Relaxed structures: Fm-3m Al(100) on P63/mmc CaIn2P2(0001)

9 cells of Al(100) on 5 of CaIn2P2(0001), with [001] along [11-20]; the film is strained by +1.5% and −2.4% in the plane and +0.7% along its normal. The learned potential PET-MAD placed the film on the substrate, for up to three pairs of terminations. DFT then relaxed up to 6 Å on each side of the interface, with the rest of the substrate held and the rest of the film rigid, and the same atoms of each slab alone.

The interface (Al54Ca15In30P30), relaxed in r2SCAN+rVV10:
129
Lattice="4.0356 0 0 -2.0178 17.4747 0 0 0 50.4" pbc="T T F"
In 2.017 1.164 7.182
In 0 4.659 7.182
In 2.017 8.154 7.182
In 0 11.649 7.182
In 2.017 15.144 7.182
P 0.001 2.332 8.438
P 2.019 5.827 8.438
P 0.001 9.322 8.438
P 2.019 12.817 8.438
P 0.001 16.312 8.438
Ca 0.002 0.003 10.166
Ca 2.019 3.498 10.166
Ca 0.002 6.993 10.166
Ca 2.019 10.488 10.166
Ca 0.002 13.982 10.166
P 2.018 1.165 11.983
P 0 4.66 11.983
P 2.018 8.155 11.983
P 0 11.65 11.983
P 2.018 15.145 11.983
In 0 2.33 13.16
In 2.018 5.825 13.16
In 0 9.32 13.16
In 2.018 12.815 13.16
In 0 16.31 13.16
In 0 2.33 15.94
In 2.018 5.825 15.94
In 0 9.32 15.94
In 2.018 12.815 15.94
In 0 16.31 15.94
P 2.018 1.165 17.116
P 0 4.66 17.116
P 2.018 8.155 17.116
P 0 11.65 17.116
P 2.018 15.145 17.116
Ca 0 0 18.905
Ca 2.018 3.495 18.905
Ca 0 6.99 18.905
Ca 2.018 10.485 18.905
Ca 0 13.98 18.905
P 0 2.33 20.694
P 2.018 5.825 20.694
P 0 9.32 20.694
P 2.018 12.815 20.694
P 0 16.31 20.694
In 2.018 1.165 21.871
In 0 4.66 21.871
In 2.018 8.155 21.871
In 0 11.65 21.871
In 2.018 15.145 21.871
In 2.018 1.165 24.651
In 0 4.66 24.651
In 2.018 8.155 24.651
In 0 11.65 24.651
In 2.018 15.145 24.651
P 0 2.33 25.828
P 2.018 5.825 25.828
P 0 9.32 25.828
P 2.018 12.815 25.828
P 0 16.31 25.828
Ca 4.034 0.002 27.607
Ca 2.019 3.495 27.615
Ca -0.002 6.992 27.618
Ca 2.019 10.486 27.61
Ca 0 13.982 27.602
P 2.018 1.157 29.402
P -0.007 4.659 29.406
P 2.029 8.165 29.417
P -0.009 11.662 29.391
P 2.024 15.149 29.388
In -0.002 2.319 30.613
In 1.996 5.827 30.62
In 0.039 9.344 30.626
In 1.98 12.824 30.603
In 0.025 16.294 30.615
Al 2.999 1.058 33.127
Al 0.947 6.887 33.141
Al 1 10.757 33.12
Al 0.965 14.646 33.106
Al 1.02 3.011 33.153
Al 3.009 4.937 33.152
Al 2.966 8.814 33.16
Al -0.994 12.706 33.158
Al -1.089 16.611 33.155
Al 0.973 1.066 35.142
Al -1.032 10.759 35.138
Al 1.011 12.706 35.145
Al -1.038 14.65 35.133
Al 0.948 16.593 35.148
Al 3.018 2.992 35.151
Al 0.997 4.946 35.153
Al 2.979 6.877 35.156
Al 0.956 8.829 35.153
Al 3 1.062 37.162
Al 0.978 2.992 37.169
Al 2.997 4.943 37.163
Al 0.977 6.88 37.166
Al 2.999 8.832 37.166
Al 0.978 10.765 37.163
Al -1.039 12.704 37.163
Al 0.978 14.65 37.152
Al -1.039 16.592 37.164
Al 0.98 1.058 39.193
Al 2.997 3 39.193
Al 0.98 4.941 39.193
Al 2.997 6.883 39.193
Al 0.98 8.825 39.193
Al -1.038 10.766 39.193
Al 0.98 12.708 39.193
Al -1.038 14.65 39.193
Al 0.979 16.591 39.193
Al 2.997 1.058 41.213
Al 0.979 3 41.213
Al 2.997 4.942 41.213
Al 0.979 6.883 41.213
Al 2.997 8.825 41.213
Al 0.979 10.766 41.213
Al -1.039 12.708 41.213
Al 0.979 14.65 41.213
Al -1.039 16.591 41.213
Al 0.981 1.057 43.253
Al 2.999 2.998 43.253
Al 0.981 4.94 43.253
Al 2.999 6.882 43.253
Al 0.981 8.823 43.253
Al -1.036 10.765 43.253
Al 0.981 12.707 43.253
Al -1.036 14.648 43.253
Al 0.981 16.59 43.253

The strained slab of Fm-3m Al(100) alone (Al54), relaxed in r2SCAN+rVV10:
54
Lattice="4.0356 0 0 -2.0178 17.4747 0 0 0 24" pbc="T T F"
Al 2.998 1.059 6.896
Al 0.98 3 6.896
Al 2.998 4.942 6.896
Al 0.98 6.883 6.896
Al 2.998 8.825 6.896
Al 0.98 10.767 6.896
Al -1.038 12.708 6.896
Al 0.98 14.65 6.896
Al -1.038 16.592 6.896
Al 0.98 1.058 8.933
Al 2.998 3 8.933
Al 0.98 4.942 8.933
Al 2.998 6.883 8.933
Al 0.98 8.825 8.933
Al -1.038 10.767 8.933
Al 0.98 12.708 8.933
Al -1.038 14.65 8.933
Al 0.98 16.592 8.933
Al 2.998 1.059 10.981
Al 0.98 3 10.981
Al 2.998 4.942 10.981
Al 0.98 6.883 10.981
Al 2.998 8.825 10.981
Al 0.98 10.767 10.981
Al -1.038 12.708 10.981
Al 0.98 14.65 10.981
Al -1.038 16.592 10.981
Al 0.98 1.059 13.013
Al 2.997 3 13.013
Al 0.98 4.942 13.013
Al 2.997 6.884 13.013
Al 0.98 8.825 13.013
Al -1.038 10.767 13.013
Al 0.98 12.709 13.013
Al -1.038 14.65 13.013
Al 0.98 16.592 13.013
Al 2.997 1.059 15.033
Al 0.979 3 15.033
Al 2.997 4.942 15.033
Al 0.979 6.884 15.033
Al 2.997 8.825 15.033
Al 0.979 10.767 15.033
Al -1.039 12.709 15.033
Al 0.979 14.65 15.033
Al -1.039 16.592 15.033
Al 0.981 1.057 17.073
Al 2.999 2.999 17.073
Al 0.981 4.941 17.073
Al 2.999 6.882 17.073
Al 0.981 8.824 17.073
Al -1.036 10.765 17.073
Al 0.981 12.707 17.073
Al -1.036 14.649 17.073
Al 0.981 16.59 17.073
